Relaxed structures: I41md TaAs(001) on P4/nmm ThOS(001)

5 cells of TaAs(001) on 4 of ThOS(001), with [120] along [100]; the film is strained by +3.2% and +3.2% in the plane and −2.3% along its normal. The learned potential PET-MAD placed the film on the substrate, for up to three pairs of terminations. DFT then relaxed up to 6 Å on each side of the interface, with the rest of the substrate held and the rest of the film rigid, and the same atoms of each slab alone.

The interface (20 As, 32 O, 32 S, 20 Ta and 32 Th atoms), relaxed in r2SCAN+rVV10:
136
Lattice="7.9338 0 0 0 7.9338 0 0 0 50.4" pbc="T T F"
S 1.977 0.004 6.91
S 5.944 0.004 6.91
S 1.977 3.97 6.91
S 5.944 3.97 6.91
Th 3.966 1.981 8.039
Th 7.933 1.981 8.039
Th 3.966 5.948 8.039
Th 7.933 5.948 8.039
O 0.002 0 9.369
O 3.969 0 9.369
O 1.986 1.984 9.37
O 5.952 1.984 9.37
O 0.002 3.967 9.369
O 3.969 3.967 9.369
O 1.986 5.951 9.37
O 5.952 5.951 9.37
Th 1.984 0.002 10.711
Th 5.951 0.002 10.711
Th 1.984 3.968 10.711
Th 5.951 3.968 10.711
S 0 1.983 11.797
S 3.967 1.983 11.797
S 0 5.95 11.797
S 3.967 5.95 11.797
S 1.983 0 13.674
S 5.95 0 13.674
S 1.983 3.967 13.674
S 5.95 3.967 13.674
Th 0 1.983 14.761
Th 3.967 1.983 14.761
Th 0 5.95 14.761
Th 3.967 5.95 14.761
O 0 0 16.112
O 3.967 0 16.112
O 1.983 1.983 16.112
O 5.95 1.983 16.112
O 0 3.967 16.112
O 3.967 3.967 16.112
O 1.983 5.95 16.112
O 5.95 5.95 16.112
Th 1.983 0 17.463
Th 5.95 0 17.463
Th 1.983 3.967 17.463
Th 5.95 3.967 17.463
S 0 1.983 18.55
S 3.967 1.983 18.55
S 0 5.95 18.55
S 3.967 5.95 18.55
S 1.983 0 20.427
S 5.95 0 20.427
S 1.983 3.967 20.427
S 5.95 3.967 20.427
Th 0 1.983 21.514
Th 3.967 1.983 21.514
Th 0 5.95 21.514
Th 3.967 5.95 21.514
O 0 0 22.865
O 3.967 0 22.865
O 1.983 1.983 22.865
O 5.95 1.983 22.865
O 0 3.967 22.865
O 3.967 3.967 22.865
O 1.983 5.95 22.865
O 5.95 5.95 22.865
Th 1.983 0 24.216
Th 5.95 0 24.216
Th 1.983 3.967 24.216
Th 5.95 3.967 24.216
S 0 1.983 25.303
S 3.967 1.983 25.303
S 0 5.95 25.303
S 3.967 5.95 25.303
S 1.983 0 27.18
S 5.95 0 27.18
S 1.983 3.967 27.18
S 5.95 3.967 27.18
Th 3.967 1.992 28.24
Th 3.969 5.933 28.245
Th 7.925 5.937 28.231
Th 0.004 1.975 28.26
O 3.974 0.034 29.561
O 1.982 1.988 29.64
O 3.955 3.947 29.598
O 1.938 5.901 29.595
O 5.964 5.936 29.575
O 0.003 7.906 29.562
O 5.97 1.999 29.674
O 7.928 3.941 29.714
Th 5.965 0 30.911
Th 2.01 7.873 30.892
Th 1.966 3.938 30.982
Th 5.926 3.989 30.982
S 3.964 5.971 31.834
S 0.229 1.562 32.217
S 3.908 2.143 32.21
S 7.781 6.061 32.223
Ta 2.139 1.595 34.039
Ta 7.025 7.919 34.051
Ta 5.3 3.058 34.24
Ta 0.494 4.73 34.225
Ta 3.735 6.277 34.185
As 4.586 0.661 34.946
As 2.914 3.936 34.942
As 1.425 7.143 34.941
As 7.685 2.376 35.03
As 6.052 5.477 34.953
Ta 6.103 1.527 36.929
Ta 1.369 3.121 36.922
Ta 4.521 4.705 36.914
Ta 7.713 6.287 36.873
Ta 2.954 7.885 36.901
As 0.563 0.729 37.818
As 3.741 2.325 37.819
As 6.915 3.922 37.826
As 2.145 5.505 37.818
As 5.328 7.077 37.821
Ta 4.53 0.738 39.736
Ta 7.704 2.325 39.736
Ta 2.944 3.911 39.736
Ta 6.117 5.498 39.736
Ta 1.357 7.085 39.736
As 2.152 1.53 40.669
As 5.325 3.117 40.669
As 0.565 4.704 40.669
As 3.738 6.291 40.669
As 6.912 7.877 40.669
Ta 0.568 0.738 42.649
Ta 3.741 2.324 42.649
Ta 6.915 3.911 42.649
Ta 2.155 5.498 42.649
Ta 5.328 7.085 42.649
As 6.117 1.528 43.563
As 1.357 3.115 43.563
As 4.53 4.702 43.563
As 7.704 6.289 43.563
As 2.943 7.875 43.563

The strained slab of I41md TaAs(001) alone (20 As and 20 Ta atoms), relaxed in r2SCAN+rVV10:
40
Lattice="7.9338 0 0 0 7.9338 0 0 0 22.4" pbc="T T F"
As 6.117 1.48 6.512
As 1.356 3.066 6.511
As 4.53 4.653 6.512
As 7.704 6.24 6.511
As 2.943 7.827 6.512
Ta 0.564 0.687 7.505
Ta 3.737 2.274 7.505
Ta 6.911 3.861 7.505
Ta 2.15 5.447 7.505
Ta 5.324 7.035 7.505
Ta 6.115 1.476 9.252
Ta 1.356 3.064 9.252
Ta 4.529 4.65 9.252
Ta 7.702 6.236 9.252
Ta 2.943 7.823 9.253
As 0.562 0.684 10.141
As 3.736 2.27 10.142
As 6.909 3.857 10.141
As 2.15 5.444 10.142
As 5.323 7.031 10.141
Ta 4.53 0.684 12.029
Ta 7.703 2.27 12.029
Ta 2.943 3.857 12.029
Ta 6.117 5.444 12.029
Ta 1.356 7.031 12.029
As 2.151 1.476 12.962
As 5.325 3.063 12.962
As 0.564 4.649 12.962
As 3.738 6.236 12.962
As 6.912 7.823 12.962
Ta 0.568 0.683 14.942
Ta 3.741 2.27 14.942
Ta 6.914 3.857 14.942
Ta 2.154 5.443 14.942
Ta 5.328 7.03 14.942
As 6.116 1.474 15.856
As 1.356 3.061 15.856
As 4.53 4.648 15.856
As 7.703 6.234 15.856
As 2.943 7.821 15.856
